Relaxed surfaces of Cu3TaTe2Se2 (Cmm2)

Miller indices refer to the conventional cell with roughly a = 8.3 Å, b = 8.4 Å, c = 5.9 Å. A slab's termination, or an adsorbate's site, needn't be the most stable one. Unless it was free, the lattice is the bulk crystal's, which may come from another functional.

A (110) slab (18 Cu, 12 Se, 6 Ta and 12 Te atoms), relaxed in r2SCAN+rVV10:
48
Lattice="8.1411 0 0 0.0536 8.1409 0 0 0 32.2227" pbc="T T F"
Cu 6.103 1.899 7.793
Te 2.065 0.041 8.708
Te 6.167 4.169 8.755
Se 2.088 4.058 8.963
Se 6.184 8.08 9.022
Cu 0.077 0.033 10.337
Cu 0.108 3.991 10.343
Cu 4.093 4.044 10.324
Ta 2.101 6.072 10.276
Cu 4.117 8.123 10.344
Ta 6.15 2.008 10.399
Se 4.1 6.086 11.701
Se 0.018 2.017 11.766
Te 3.994 2.032 11.915
Te 8.094 6.097 11.857
Cu 6.212 2.027 13.246
Cu 2.168 6.092 13.194
Te 2.137 0.168 14.549
Te 6.24 4.246 14.571
Se 6.216 0.093 14.732
Se 2.173 4.16 14.706
Cu 4.199 0.044 16.111
Cu 0.098 0.086 16.114
Ta 6.234 2.098 16.126
Cu 0.172 4.098 16.111
Cu 4.184 4.145 16.109
Ta 2.185 6.164 16.097
Se 0.097 2.098 17.517
Se 4.191 6.169 17.49
Te 4.089 2.107 17.674
Te 8.179 6.172 17.651
Cu 6.306 2.115 19.029
Cu 2.257 6.186 18.976
Te 2.212 0.263 20.307
Te 6.316 4.33 20.366
Se 6.3 0.183 20.522
Se 2.254 4.238 20.456
Ta 2.276 6.248 21.824
Cu 0.2 0.177 21.899
Cu 4.262 0.18 21.879
Ta 6.326 2.182 21.946
Cu 0.279 4.162 21.879
Cu 4.238 4.166 21.886
Se 4.345 6.254 23.2
Se 0.2 2.181 23.26
Te 4.217 2.178 23.515
Te 0.116 6.244 23.468
Cu 2.385 6.294 24.43

A (110) slab (9 Cu, 6 Se, 3 Ta and 6 Te atoms), relaxed in r2SCAN+rVV10 with the first 11 atoms held:
24
Lattice="5.7376 0 0 0 5.7755 0 0 0 30.8861" pbc="T T F"
Se 4.322 1.424 11.731
Te 1.389 4.257 11.888
Cu 2.946 0.061 13.224
Te 1.389 1.641 14.561
Se 4.322 4.474 14.717
Cu 0.012 0.123 16.111
Ta 2.91 0.123 16.111
Cu 2.946 3.01 16.111
Se 4.322 1.546 17.505
Te 1.389 4.38 17.662
Cu 2.946 0.184 18.998
Cu 2.975 5.679 7.736
Te 1.394 1.537 8.684
Se 4.374 4.305 8.953
Cu 0.036 0.027 10.32
Cu 2.934 2.874 10.328
Ta 2.913 5.773 10.36
Te 1.378 1.751 20.315
Se 4.323 4.581 20.451
Cu 0.022 0.208 21.877
Ta 2.916 0.232 21.872
Cu 2.95 3.128 21.866
Se 4.319 1.643 23.205
Te 1.445 4.516 23.444

A (001) slab (18 Cu, 12 Se, 6 Ta and 12 Te atoms), relaxed in r2SCAN+rVV10 with the first 26 atoms held:
48
Lattice="8.0807 0 0 0 8.254 0 0 0 32.1128" pbc="T T F"
Se 0 1.992 11.76
Se 4.04 2.135 11.76
Se 4.04 6.119 11.76
Se 0 6.262 11.76
Cu 0 0 13.188
Cu 4.04 4.127 13.188
Te 2.17 0 14.565
Te 5.911 0 14.565
Te 1.87 4.127 14.565
Te 6.21 4.127 14.565
Ta 0 0 16.085
Cu 2.02 2.064 16.122
Cu 6.061 2.064 16.122
Ta 4.04 4.127 16.085
Cu 2.02 6.191 16.122
Cu 6.061 6.191 16.122
Se 0 1.992 17.497
Se 4.04 2.135 17.497
Se 4.04 6.119 17.497
Se 0 6.262 17.497
Cu 0 0 18.925
Cu 4.04 4.127 18.925
Te 2.17 0 20.303
Te 5.911 0 20.303
Te 1.87 4.127 20.303
Te 6.21 4.127 20.303
Cu 0 0 7.744
Te 2.208 0 8.838
Te 5.872 0 8.838
Te 1.922 4.127 8.791
Te 6.159 4.127 8.791
Ta 4.04 4.127 10.322
Ta 0 0 10.378
Cu 2.007 2.1 10.383
Cu 6.074 2.1 10.383
Cu 2.007 6.154 10.383
Cu 6.074 6.154 10.383
Ta 4.04 4.127 21.788
Ta 0 0 21.867
Cu 1.988 2.075 21.857
Cu 6.092 2.075 21.857
Cu 1.988 6.179 21.857
Cu 6.092 6.179 21.857
Se 0 1.986 23.236
Se 4.04 2.098 23.236
Se 4.04 6.156 23.236
Se 0 6.268 23.236
Cu 4.04 4.127 24.361

A (010) slab (9 Cu, 6 Se, 3 Ta and 6 Te atoms), relaxed in r2SCAN+rVV10:
24
Lattice="5.7376 0 0 0 8.0807 0 0 0 27.281" pbc="T T F"
Se 4.343 8.029 7.518
Cu 3.086 6.119 7.821
Te 1.402 2.146 9.422
Ta 2.902 0.015 9.504
Cu 0.007 8.065 9.516
Te 1.354 5.861 9.563
Se 4.306 0.028 11.506
Cu 2.885 2.033 11.543
Cu 2.958 6.08 11.584
Se 4.303 4.038 11.652
Te 1.371 1.877 13.641
Ta 2.891 4.038 13.641
Cu 5.733 4.047 13.641
Te 1.383 6.217 13.641
Se 4.303 4.038 15.629
Cu 2.885 2.033 15.738
Cu 2.958 6.08 15.697
Se 4.306 0.028 15.775
Te 1.354 5.861 17.718
Ta 2.902 0.015 17.777
Cu 0.007 8.065 17.765
Te 1.402 2.146 17.859
Cu 3.086 6.119 19.46
Se 4.343 8.029 19.763

A (130) slab (12 Cu, 8 Se, 4 Ta and 8 Te atoms), relaxed in r2SCAN+rVV10 with the first 14 atoms held:
32
Lattice="5.7376 0 0 0 12.8044 0 0 0 27.2042" pbc="T T F"
Cu 2.946 2.577 11.357
Se 4.322 0.642 11.941
Te 1.389 7.209 11.96
Cu 0.012 5.155 12.659
Ta 2.91 5.155 12.659
Cu 2.946 11.557 12.659
Te 1.389 3.101 13.358
Se 4.322 9.668 13.377
Cu 2.946 7.732 13.961
Se 4.322 5.797 14.545
Te 1.389 12.364 14.564
Cu 2.946 3.908 15.264
Cu 0.012 10.31 15.264
Ta 2.91 10.31 15.264
Cu 3.103 1.257 7.784
Se 4.366 12.175 8.163
Te 1.392 2.165 9.318
Ta 2.92 0.002 10.048
Cu 0.034 0.064 10.041
Cu 2.947 6.243 10.298
Te 1.412 10.79 10.694
Se 4.378 4.468 10.753
Se 4.326 2.01 15.958
Te 1.416 8.274 15.986
Cu 2.947 0.078 16.56
Te 1.363 4.724 17.144
Se 4.306 10.954 17.103
Cu 0.038 2.608 17.855
Ta 2.915 2.599 17.874
Te 1.445 0.58 18.611
Cu 3.126 5.002 18.858
Se 4.361 3.263 19.735
